Relaxed surfaces of CsFeSe2 (C2/c)

Miller indices refer to the conventional cell with roughly a = 10.9 Å, b = 10.9 Å, c = 16.7 Å, beta = 99.5°. A slab's termination, or an adsorbate's site, needn't be the most stable one. Unless it was free, the lattice is the bulk crystal's, which may come from another functional.

A (10-1) slab (32 Cs, 32 Fe and 64 Se atoms), relaxed in r2SCAN+rVV10 with the first 68 atoms held:
128
Lattice="10.9552 0 0 0 18.4235 0 0 0 35.9455" pbc="T T F"
Se 3.42 7.047 13.09
Se 8.897 7.054 13.055
Se 2.058 16.259 13.09
Se 7.535 16.266 13.055
Fe 2.075 8.875 13.713
Fe 3.403 18.087 13.713
Se 2.057 1.596 14.25
Cs 0.673 4.88 14.161
Se 3.42 10.808 14.25
Cs 4.804 14.092 14.161
Se 6.166 4.646 14.273
Se 10.267 13.857 14.273
Cs 7.526 1.212 14.459
Cs 8.906 10.424 14.459
Fe 4.772 6.458 14.925
Fe 0.706 15.67 14.925
Se 0.697 8.273 15.523
Se 6.147 8.273 15.523
Se 4.781 17.485 15.523
Se 10.286 17.485 15.523
Fe 0.706 0.876 16.121
Fe 4.772 10.088 16.121
Cs 8.906 6.122 16.587
Cs 7.526 15.334 16.587
Se 10.267 2.689 16.773
Se 3.42 5.738 16.796
Se 6.166 11.9 16.773
Se 2.057 14.95 16.796
Cs 4.804 2.454 16.884
Cs 0.673 11.666 16.884
Fe 2.075 7.671 17.332
Fe 3.403 16.882 17.332
Se 2.058 0.287 17.955
Se 7.535 0.28 17.99
Se 3.42 9.499 17.955
Se 8.897 9.492 17.99
Fe 8.88 2.108 18.613
Fe 7.552 11.32 18.613
Se 7.535 4.041 19.15
Cs 6.151 7.325 19.061
Se 8.898 13.253 19.15
Cs 10.282 16.537 19.061
Se 0.689 7.09 19.173
Se 4.789 16.302 19.173
Cs 2.049 3.657 19.359
Cs 3.429 12.868 19.359
Fe 10.249 8.903 19.825
Fe 6.184 18.115 19.825
Se 4.809 1.506 20.423
Se 10.258 1.506 20.423
Se 0.669 10.718 20.423
Se 6.174 10.718 20.423
Fe 6.184 3.321 21.021
Fe 10.249 12.533 21.021
Cs 3.429 8.567 21.487
Cs 2.049 17.779 21.487
Se 4.789 5.133 21.673
Se 8.898 8.183 21.696
Se 0.689 14.345 21.673
Se 7.535 17.395 21.696
Cs 10.282 4.899 21.784
Cs 6.151 14.11 21.784
Fe 8.88 0.904 22.233
Fe 7.552 10.115 22.233
Se 2.058 2.725 22.89
Se 7.535 2.732 22.855
Se 3.42 11.937 22.89
Se 8.897 11.943 22.855
Se 9.343 4.449 8.117
Se 7.09 13.661 8.117
Cs 6.714 2.333 9.197
Cs 9.718 11.545 9.197
Se 8.925 8.217 9.373
Se 7.508 17.429 9.373
Cs 3.125 8.021 9.475
Cs 2.352 17.233 9.475
Se 1.067 2.109 9.634
Se 4.411 11.321 9.634
Fe 8.712 5.867 9.837
Fe 7.721 15.079 9.837
Fe 10.547 3.778 9.997
Fe 5.886 12.99 9.997
Se 6.374 5.723 10.462
Se 10.059 14.935 10.462
Se 0.572 5.821 10.674
Se 4.905 15.033 10.674
Fe 10.273 7.734 11.266
Fe 6.16 16.946 11.266
Cs 3.525 3.701 11.703
Cs 1.953 12.912 11.703
Se 4.78 0.326 11.878
Se 8.996 3.368 11.89
Cs 6.14 9.18 11.918
Se 0.698 9.538 11.878
Se 7.436 12.579 11.89
Cs 10.293 18.392 11.918
Fe 7.544 5.214 12.445
Fe 8.888 14.425 12.445
Fe 3.411 4.565 23.501
Fe 2.067 13.777 23.501
Cs 4.815 0.599 24.028
Cs 0.662 9.811 24.028
Se 10.257 0.241 24.067
Se 1.959 6.411 24.055
Se 6.176 9.453 24.067
Se 3.519 15.623 24.055
Cs 7.43 6.078 24.242
Cs 9.003 15.29 24.242
Fe 0.683 2.045 24.679
Fe 4.795 11.257 24.679
Se 10.383 3.958 25.272
Se 6.05 13.169 25.272
Se 4.581 4.056 25.483
Se 0.896 13.268 25.483
Fe 0.409 6.001 25.948
Fe 5.069 15.212 25.948
Fe 2.243 3.912 26.108
Fe 3.234 13.124 26.108
Se 9.888 7.67 26.311
Se 6.545 16.881 26.311
Cs 7.83 1.758 26.471
Cs 8.603 10.97 26.471
Se 2.03 1.561 26.572
Se 3.448 10.773 26.572
Cs 4.241 7.446 26.749
Cs 1.237 16.657 26.749
Se 1.612 5.329 27.829
Se 3.865 14.541 27.829

A (100) slab (16 Cs, 16 Fe and 32 Se atoms), relaxed in r2SCAN+rVV10 with the first 20 atoms held:
64
Lattice="10.9552 0 0 0 16.7097 0 0 0 27.9679" pbc="T T F"
Fe 3.403 8.302 12.395
Fe 7.552 16.656 12.395
Fe 10.249 2.615 12.831
Fe 0.706 10.97 12.831
Se 4.789 6.752 13.546
Se 6.166 15.107 13.546
Cs 10.282 7.008 13.593
Cs 0.673 15.363 13.593
Se 3.42 1.036 13.996
Se 8.897 1.062 13.972
Se 2.058 9.417 13.972
Se 7.535 9.391 13.996
Cs 6.151 3.445 14.375
Se 0.689 3.701 14.422
Cs 4.804 11.8 14.375
Se 10.267 12.056 14.422
Fe 6.184 7.838 15.136
Fe 4.772 16.193 15.136
Fe 2.075 2.152 15.573
Fe 8.88 10.506 15.573
Cs 4.131 7.656 8.064
Cs 6.825 16.01 8.064
Se 8.73 2.25 8.444
Se 2.226 10.606 8.445
Se 5.823 4.804 9.172
Se 5.133 13.159 9.173
Fe 7.278 3.275 9.982
Fe 3.678 11.631 9.982
Fe 9.247 1.42 10.542
Fe 1.708 9.776 10.542
Se 1.963 7.307 10.8
Se 8.993 15.662 10.8
Cs 7.445 7.395 10.942
Cs 3.511 15.75 10.942
Se 6.22 1.487 11.163
Se 0.565 1.557 11.174
Se 4.736 9.842 11.164
Se 10.39 9.912 11.174
Cs 3.182 3.991 11.525
Cs 7.773 12.346 11.525
Se 8.781 4.129 11.726
Se 2.174 12.484 11.726
Se 7.651 6.324 16.242
Se 3.304 14.679 16.242
Cs 2.295 6.462 16.443
Cs 8.66 14.817 16.443
Se 6.042 0.542 16.794
Se 0.742 0.612 16.805
Se 4.913 8.896 16.794
Se 10.213 8.966 16.804
Cs 8.988 3.058 17.026
Cs 1.967 11.413 17.026
Se 3.515 3.146 17.167
Se 7.44 11.501 17.168
Fe 3.77 0.678 17.426
Fe 7.185 9.032 17.426
Fe 9.156 7.177 17.986
Fe 1.8 15.533 17.986
Se 10.61 5.649 18.795
Se 0.346 14.004 18.796
Se 7.704 8.202 19.523
Se 3.252 16.558 19.523
Cs 1.348 2.798 19.904
Cs 9.608 11.152 19.904

A (111) slab (32 Cs, 32 Fe and 64 Se atoms), relaxed in r2SCAN+rVV10:
128
Lattice="15.4909 0 0 -5.8193 19.1146 0 0 0 28.554" pbc="T T F"
Cs 2.883 4.807 8.813
Cs 10.628 4.807 8.813
Cs -0.952 4.86 8.788
Cs 6.793 4.86 8.788
Se 0.908 1.819 8.872
Se 4.891 1.843 8.869
Se 8.654 1.819 8.872
Se 12.636 1.843 8.869
Se 0.957 17.45 8.929
Se 8.702 17.45 8.929
Cs -2.912 17.873 8.944
Cs 4.833 17.873 8.944
Cs 0.96 13.841 9.026
Cs 8.705 13.841 9.026
Se -2.906 14.109 9.536
Se 4.839 14.109 9.536
Fe 6.765 0.591 9.728
Fe 14.511 0.591 9.728
Se -0.992 10.788 9.754
Se 2.916 10.796 9.755
Se 6.754 10.788 9.754
Se 10.661 10.796 9.755
Se 4.828 7.349 10.131
Se 12.573 7.349 10.131
Se 0.965 7.482 10.203
Se 8.711 7.482 10.203
Fe -2.909 11.985 10.37
Fe 4.837 11.985 10.37
Fe -1.008 8.692 10.764
Fe 2.929 8.701 10.766
Fe 6.738 8.692 10.764
Fe 10.674 8.701 10.766
Fe 0.964 2.064 11.205
Fe 4.848 2.083 11.204
Fe 8.709 2.064 11.205
Fe 12.594 2.083 11.204
Fe 0.963 17.649 11.297
Fe 8.708 17.649 11.297
Se 2.9 3.183 11.997
Se 10.646 3.183 11.997
Se -0.96 3.3 12.038
Se 6.786 3.3 12.038
Se -4.917 18.967 11.986
Se -0.898 18.982 11.976
Se 2.828 18.967 11.986
Se 6.848 18.982 11.976
Se 0.959 15.581 12.446
Se 8.704 15.581 12.446
Cs -2.907 15.932 12.55
Cs 4.839 15.932 12.55
Cs 0.958 11.99 12.576
Cs 8.704 11.99 12.576
Se -2.908 12.311 12.752
Se 4.837 12.311 12.752
Se -0.984 8.957 13.123
Se 2.904 8.966 13.125
Se 6.761 8.957 13.123
Se 10.65 8.966 13.125
Cs 0.967 5.946 13.624
Cs 4.828 5.915 13.597
Cs 8.712 5.946 13.624
Cs 12.574 5.915 13.597
Fe -2.91 10.124 13.755
Fe 4.835 10.124 13.755
Fe 0.96 15.859 14.799
Fe 8.706 15.859 14.799
Cs 2.903 0.923 14.93
Cs 10.648 0.923 14.93
Cs 6.786 0.954 14.957
Cs 14.532 0.954 14.957
Se -4.854 17.017 15.429
Se -0.966 17.026 15.431
Se 2.891 17.017 15.429
Se 6.779 17.026 15.431
Se 0.958 13.672 15.802
Se 8.703 13.672 15.802
Cs 0.957 10.051 16.004
Cs 8.702 10.051 16.004
Cs -2.908 13.993 15.978
Cs 4.837 13.993 15.978
Se -2.909 10.402 16.108
Se 4.837 10.402 16.108
Se 4.829 3.568 16.516
Se 12.574 3.568 16.516
Se 0.969 3.685 16.558
Se 8.714 3.685 16.558
Se -1.053 7.001 16.579
Se 2.967 7.016 16.568
Se 6.693 7.001 16.579
Se 10.712 7.016 16.568
Fe 2.905 4.805 17.349
Fe 10.651 4.805 17.349
Fe 4.832 8.334 17.257
Fe 12.578 8.334 17.257
Fe -0.979 4.786 17.35
Fe 6.766 4.786 17.35
Fe -4.879 17.282 17.788
Fe -0.942 17.291 17.79
Fe 2.867 17.282 17.788
Fe 6.803 17.291 17.79
Fe 0.959 13.998 18.184
Fe 8.704 13.998 18.184
Se -2.915 18.501 18.351
Se 4.83 18.501 18.351
Se 0.968 18.634 18.423
Se 8.713 18.634 18.423
Fe 4.849 6.278 18.826
Fe 12.595 6.278 18.826
Se -0.958 15.195 18.8
Se 2.879 15.187 18.8
Se 6.787 15.195 18.8
Se 10.625 15.187 18.8
Se 0.956 11.874 19.018
Se 8.702 11.874 19.018
Cs -2.91 12.142 19.528
Cs 4.836 12.142 19.528
Cs 0.962 8.11 19.61
Cs 8.708 8.11 19.61
Se 4.839 8.533 19.625
Se 12.584 8.533 19.625
Cs 0.987 2.062 19.741
Cs 8.732 2.062 19.741
Se -1.022 5.026 19.685
Se 2.961 5.049 19.682
Se 6.724 5.026 19.685
Se 10.706 5.049 19.682
Cs 4.821 2.009 19.766
Cs 12.567 2.009 19.766

A (110) slab (32 Cs, 32 Fe and 64 Se atoms), relaxed in r2SCAN+rVV10:
128
Lattice="15.4909 0 0 1.9283 16.5981 0 0 0 32.9798" pbc="T T F"
Se 5.352 10.704 8.373
Se 8.177 10.711 8.37
Se 13.098 10.704 8.373
Se 15.923 10.711 8.37
Cs 2.898 7.756 9.495
Cs 10.644 7.756 9.495
Se 6.767 7.223 9.885
Se 14.513 7.223 9.885
Fe 6.769 9.594 10.032
Fe 14.515 9.594 10.032
Fe 4.904 11.611 10.457
Fe 8.628 11.617 10.454
Fe 12.65 11.611 10.457
Fe 16.373 11.617 10.453
Se 2.896 12.829 10.657
Se 10.642 12.829 10.657
Se 6.762 13.048 11.012
Se 14.508 13.048 11.012
Cs 4.81 15.883 11.151
Cs 12.556 15.883 11.151
Cs 8.758 15.772 11.291
Cs 16.504 15.772 11.291
Cs 6.782 4.071 11.368
Cs 14.527 4.071 11.368
Se 2.912 4.298 11.4
Se 10.658 4.298 11.4
Se 4.91 9.78 11.969
Se 8.63 9.78 11.962
Se 12.655 9.78 11.969
Se 16.375 9.78 11.962
Fe 6.77 8.237 12.055
Fe 14.515 8.237 12.055
Se 4.849 1.439 13.11
Se 12.595 1.439 13.11
Se 0.971 1.465 13.134
Se 8.717 1.465 13.134
Fe 2.918 2.865 13.196
Fe 10.664 2.865 13.196
Cs 2.903 7.13 13.654
Cs 10.649 7.13 13.654
Se 6.771 6.757 13.856
Se 14.516 6.757 13.856
Cs 2.9 11.925 14.33
Cs 10.645 11.925 14.33
Cs 6.784 11.953 14.485
Cs 14.53 11.953 14.485
Se 4.826 14.99 14.703
Se 12.572 14.99 14.703
Se 8.717 15.121 14.812
Se 16.463 15.121 14.812
Fe 2.929 16.493 14.908
Fe 6.745 16.475 14.893
Fe 10.674 16.493 14.908
Fe 14.491 16.475 14.893
Se 2.921 4.013 15.342
Se 10.667 4.013 15.342
Cs 6.775 3.567 15.362
Cs 14.521 3.567 15.362
Fe 6.774 7.949 15.916
Fe 14.519 7.949 15.916
Se 4.853 9.319 16.003
Se 8.706 9.303 15.99
Se 12.598 9.319 16.003
Se 16.452 9.303 15.99
Se 0.982 0.995 16.99
Se 4.836 0.979 16.976
Se 8.728 0.995 16.99
Se 12.581 0.979 16.976
Fe 2.915 2.349 17.064
Fe 10.66 2.349 17.064
Se 6.767 6.285 17.637
Se 14.513 6.285 17.637
Cs 2.913 6.731 17.617
Cs 10.658 6.731 17.617
Fe 4.871 10.421 18.087
Fe 8.688 10.403 18.072
Fe 12.617 10.421 18.087
Fe 16.433 10.403 18.072
Se 2.899 11.775 18.168
Se 10.645 11.775 18.168
Se 6.79 11.906 18.277
Se 14.536 11.906 18.277
Cs 4.832 14.943 18.495
Cs 12.578 14.943 18.495
Cs 8.717 14.971 18.65
Cs 16.462 14.971 18.65
Se 2.917 3.54 19.123
Se 10.663 3.54 19.123
Cs 6.785 3.167 19.326
Cs 14.53 3.167 19.326
Fe 6.77 7.433 19.784
Fe 14.515 7.433 19.784
Se 8.717 8.833 19.845
Se 16.462 8.833 19.845
Se 4.839 8.859 19.87
Se 12.584 8.859 19.87
Fe 2.919 2.061 20.925
Fe 10.664 2.061 20.925
Se 1.059 0.518 21.017
Se 4.779 0.518 21.01
Se 8.804 0.518 21.017
Se 12.524 0.518 21.01
Se 6.776 6 21.579
Se 14.522 5.999 21.579
Cs 2.907 6.226 21.612
Cs 10.652 6.226 21.612
Cs 2.858 11.124 21.689
Cs 10.604 11.124 21.689
Cs 6.806 11.013 21.829
Cs 14.552 11.013 21.829
Se 4.854 13.848 21.968
Se 12.6 13.848 21.968
Se 8.72 14.067 22.323
Se 16.466 14.067 22.323
Fe 2.989 15.279 22.526
Fe 6.712 15.285 22.523
Fe 10.734 15.279 22.526
Fe 14.458 15.285 22.523
Fe 2.919 0.704 22.948
Fe 10.664 0.704 22.948
Se 2.921 3.075 23.095
Se 10.666 3.075 23.095
Cs 6.79 2.541 23.485
Cs 14.536 2.541 23.485
Se 3.439 16.185 24.61
Se 6.264 16.191 24.607
Se 11.185 16.185 24.61
Se 14.01 16.191 24.607

A (11-1) slab (32 Cs, 32 Fe and 64 Se atoms), relaxed in r2SCAN+rVV10:
128
Lattice="15.4909 0 0 -5.8151 17.4817 0 0 0 30.3221" pbc="T T F"
Cs 2.922 12.316 8.036
Cs 10.667 12.316 8.036
Se -0.951 11.991 8.441
Se 6.794 11.991 8.441
Se -2.89 15.124 9.325
Se 0.988 15.118 9.322
Se 4.856 15.124 9.325
Se 8.733 15.118 9.322
Cs 2.903 3.536 9.442
Cs 10.648 3.536 9.442
Cs -0.931 3.607 9.498
Cs 6.814 3.607 9.498
Fe -0.953 13.87 9.693
Fe 6.793 13.87 9.693
Se 1.065 6.476 10.142
Se 4.787 6.45 10.127
Se 8.811 6.476 10.142
Se 12.532 6.45 10.127
Se 4.872 0.899 10.415
Se 12.617 0.899 10.415
Se 0.987 0.762 10.458
Se 8.732 0.762 10.458
Cs -0.961 9.378 10.785
Cs 6.784 9.378 10.785
Fe -2.859 16.95 10.762
Fe 0.958 16.94 10.762
Fe 4.886 16.95 10.762
Fe 8.704 16.94 10.762
Se 2.908 9.904 10.884
Se 10.654 9.904 10.884
Fe 2.939 7.534 11.245
Fe 10.684 7.534 11.245
Se -0.952 12.971 11.904
Se 6.794 12.971 11.904
Cs 2.922 13.328 11.873
Cs 10.667 13.328 11.873
Fe 0.993 5.787 12.38
Fe 4.836 5.761 12.37
Fe 8.738 5.787 12.38
Fe 12.582 5.761 12.37
Se -0.95 4.545 12.936
Se 6.795 4.545 12.936
Se 2.905 4.398 12.954
Se 10.651 4.398 12.954
Se -2.885 16.182 13.008
Se 0.981 16.171 13.006
Se 4.861 16.182 13.008
Se 8.726 16.171 13.006
Fe 2.887 9.238 13.17
Fe 10.633 9.238 13.17
Fe -0.955 14.909 13.357
Fe 6.79 14.909 13.357
Se 1.032 7.802 13.585
Se 4.736 7.784 13.561
Se 8.777 7.802 13.585
Se 12.482 7.784 13.561
Cs 0.982 1.558 14.082
Cs 4.869 1.599 14.058
Cs 8.727 1.558 14.082
Cs 12.615 1.599 14.058
Cs -0.986 10.638 14.658
Cs 6.759 10.638 14.658
Se 2.896 11.062 14.721
Se 10.642 11.062 14.721
Se -0.96 14.151 15.601
Se 6.786 14.151 15.601
Cs -4.823 14.575 15.664
Cs 2.923 14.575 15.664
Cs -0.976 6.173 16.24
Cs 6.77 6.173 16.24
Cs 2.882 6.132 16.265
Cs 10.628 6.132 16.265
Se 0.905 17.411 16.737
Se 8.65 17.411 16.737
Se -2.8 17.429 16.761
Se 4.946 17.429 16.761
Fe 2.892 10.304 16.966
Fe 10.637 10.304 16.966
Fe -0.951 15.975 17.152
Fe 6.795 15.975 17.152
Se -2.924 9.031 17.314
Se 0.956 9.042 17.317
Se 4.822 9.031 17.314
Se 8.701 9.042 17.317
Se 0.957 3.186 17.386
Se 8.702 3.186 17.386
Se 4.846 3.333 17.368
Se 12.592 3.333 17.368
Fe 6.759 1.944 17.942
Fe 14.504 1.944 17.942
Fe 2.915 1.97 17.952
Fe 10.661 1.97 17.952
Cs -0.985 11.885 18.449
Cs 6.76 11.885 18.449
Se 2.888 12.242 18.419
Se 10.634 12.242 18.419
Fe 4.813 0.198 19.077
Fe 12.559 0.198 19.077
Se -0.972 15.309 19.438
Se 6.774 15.309 19.438
Cs -4.847 15.836 19.537
Cs 2.898 15.836 19.537
Fe 0.978 8.273 19.56
Fe 4.796 8.263 19.56
Fe 8.724 8.273 19.56
Fe 12.541 8.263 19.56
Se 2.88 6.832 19.907
Se 10.626 6.832 19.907
Se -0.98 6.97 19.864
Se 6.765 6.97 19.864
Se 2.965 1.281 20.195
Se 6.686 1.256 20.18
Se 10.71 1.281 20.195
Se 14.432 1.256 20.18
Fe 2.889 11.343 20.629
Fe 10.635 11.343 20.629
Cs 0.938 4.124 20.824
Cs 8.683 4.124 20.824
Cs 4.849 4.196 20.88
Cs 12.594 4.196 20.88
Se -2.919 10.089 20.997
Se 0.949 10.095 21
Se 4.827 10.089 20.997
Se 8.694 10.095 21
Se 2.888 13.223 21.881
Se 10.633 13.223 21.881
Cs -0.985 12.897 22.286
Cs 6.761 12.897 22.286

A (11-2) slab (32 Cs, 32 Fe and 64 Se atoms), relaxed in r2SCAN+rVV10:
128
Lattice="15.4909 0 0 1.9325 21.3473 0 0 0 29.2639" pbc="T T F"
Se 2.905 11.549 8.529
Se 10.65 11.549 8.529
Cs 6.775 10.938 8.634
Cs 14.521 10.938 8.634
Se 4.772 8.044 9.064
Se 12.517 8.044 9.064
Se 1.049 8.068 9.065
Se 8.795 8.068 9.065
Cs 2.887 5.059 9.487
Cs 6.797 5.132 9.506
Cs 10.632 5.059 9.487
Cs 14.543 5.132 9.506
Fe 2.919 9.465 9.699
Fe 10.664 9.465 9.699
Fe 2.896 11.767 10.886
Fe 10.642 11.767 10.886
Cs 2.892 17.623 11.065
Cs 10.638 17.623 11.065
Se 4.853 2.845 11.223
Se 12.599 2.845 11.223
Se 0.97 2.712 11.296
Se 8.715 2.712 11.296
Fe 4.83 8.229 11.407
Fe 12.576 8.229 11.407
Fe 0.977 8.25 11.405
Fe 8.723 8.25 11.405
Se 4.864 20.744 11.355
Se 8.68 20.737 11.369
Se 12.609 20.744 11.355
Se 16.425 20.737 11.369
Se 2.903 14.003 11.667
Se 10.648 14.003 11.667
Se 6.749 17.437 11.651
Se 14.494 17.437 11.651
Se 1.025 10.571 11.783
Se 4.762 10.552 11.774
Se 8.77 10.571 11.783
Se 12.508 10.552 11.774
Cs 6.767 13.764 11.83
Cs 14.513 13.764 11.83
Fe 2.943 1.613 12.054
Fe 6.753 1.61 12.063
Fe 10.688 1.613 12.054
Fe 14.499 1.61 12.063
Fe 6.77 19.658 12.181
Fe 14.516 19.658 12.181
Se 2.897 7.167 12.436
Se 10.642 7.167 12.436
Se 6.783 7.277 12.364
Se 14.528 7.277 12.364
Fe 2.903 14.082 14.033
Fe 10.649 14.082 14.033
Cs 2.915 19.941 14.295
Cs 10.66 19.941 14.295
Se 2.909 1.719 14.428
Se 6.793 1.711 14.433
Se 10.654 1.719 14.428
Se 14.539 1.711 14.433
Cs 0.974 4.778 14.4
Cs 4.857 4.8 14.375
Cs 8.719 4.778 14.4
Cs 12.602 4.8 14.375
Se 6.785 19.72 14.594
Se 14.53 19.72 14.594
Se 2.899 16.389 14.67
Se 10.645 16.389 14.67
Se 4.843 13.043 14.836
Se 12.588 13.043 14.836
Se 8.704 13.051 14.83
Se 16.45 13.051 14.83
Cs 2.895 9.962 14.889
Cs 6.778 9.984 14.864
Cs 10.641 9.962 14.889
Cs 14.523 9.984 14.864
Cs 6.769 16.169 14.969
Cs 14.515 16.169 14.969
Fe 4.848 0.68 15.231
Fe 12.594 0.68 15.231
Se 4.855 7.595 16.828
Se 12.601 7.595 16.828
Se 0.969 7.486 16.899
Se 8.714 7.486 16.899
Fe 2.914 16.451 17.083
Fe 10.66 16.451 17.083
Fe 4.809 13.149 17.21
Fe 12.554 13.149 17.21
Fe 8.744 13.152 17.201
Fe 16.489 13.152 17.201
Cs 0.985 0.998 17.434
Cs 8.73 0.998 17.434
Se 2.989 4.21 17.49
Se 6.727 4.191 17.481
Se 10.735 4.21 17.49
Se 14.473 4.191 17.481
Se 4.849 0.759 17.597
Se 12.594 0.759 17.597
Se 2.936 18.672 17.612
Se 10.681 18.672 17.612
Fe 2.921 6.533 17.857
Fe 6.774 6.512 17.859
Fe 10.667 6.533 17.857
Fe 14.52 6.512 17.859
Se 4.82 15.366 17.909
Se 8.75 15.373 17.895
Se 12.566 15.366 17.909
Se 16.495 15.373 17.895
Se 2.898 11.917 18.041
Se 10.644 11.917 18.041
Se 6.782 12.051 17.968
Se 14.527 12.051 17.968
Cs 6.792 18.487 18.199
Cs 14.537 18.487 18.199
Fe 4.855 2.995 18.377
Fe 12.601 2.995 18.377
Fe 4.833 5.297 19.565
Fe 12.578 5.297 19.565
Cs 0.954 9.63 19.758
Cs 8.7 9.63 19.758
Cs 4.865 9.703 19.777
Cs 12.61 9.703 19.777
Se 2.98 6.718 20.199
Se 6.702 6.694 20.199
Se 10.725 6.718 20.199
Se 14.448 6.694 20.199
Cs 0.976 3.825 20.63
Cs 8.722 3.825 20.63
Se 4.847 3.213 20.735
Se 12.592 3.213 20.735
